Relaxed point defects in ThBaS3 (Pnma)

Each is one defect in a periodic cell, named by the atoms that it adds and removes. Nearby atoms may have rearranged, and its site needn't be the most stable one. Unless it was free, the lattice is the bulk crystal's, which may come from another functional.

One S vacancy (Ba12S35Th12, charge +2), loosely relaxed in r2SCAN:
59
Lattice="0 0 11.0391 11.1503 0 0 0 13.1107 0" pbc="T T T"
Ba 3.43 3.373 0.001
Ba 3.431 11.925 0.003
Ba 3.407 7.648 0.097
S 9.964 3.279 0.591
S 10.053 7.648 0.614
S 9.962 12.017 0.591
S 5.981 3.172 1.724
S 6.062 7.648 1.717
S 5.983 12.124 1.725
Th 10.969 1.092 2.019
Th 0.05 5.463 2.066
Th 0.051 9.833 2.066
S 2.981 5.443 2.36
S 2.98 9.851 2.359
S 8.553 5.404 3.145
S 8.552 9.892 3.146
S 8.548 1.092 3.217
Th 5.616 5.446 3.427
Th 5.616 9.85 3.428
Th 5.863 1.093 3.606
S 0.629 3.146 3.696
S 0.631 12.151 3.695
S 0.481 7.648 3.804
S 4.451 3.166 4.875
S 4.491 7.649 4.885
S 4.45 12.13 4.876
Ba 8.964 7.648 5.396
Ba 9.084 3.317 5.472
Ba 9.086 11.978 5.472
Ba 2.187 5.469 5.611
Ba 2.186 9.829 5.61
Ba 2.141 1.093 5.745
S 6.642 5.432 6.097
S 6.646 9.865 6.097
S 6.83 1.092 6.203
S 10.689 5.456 7.219
S 10.689 9.841 7.219
S 10.665 1.092 7.307
Th 5.54 3.28 7.572
Th 5.509 7.649 7.572
Th 5.539 12.016 7.573
S 2.585 3.306 7.906
S 2.599 7.649 7.887
S 2.583 11.99 7.908
S 8.17 7.648 8.642
S 8.171 3.312 8.657
S 8.171 11.985 8.657
Th 11.091 3.293 8.996
Th 11.082 7.65 8.956
Th 11.09 12.004 8.997
S 5.035 1.093 9.29
S 5.087 5.459 9.322
S 5.088 9.836 9.322
S 1.081 5.459 10.442
S 1.082 9.839 10.442
S 1.226 1.093 10.606
Ba 7.649 1.092 10.872
Ba 7.723 5.483 10.935
Ba 7.725 9.815 10.936
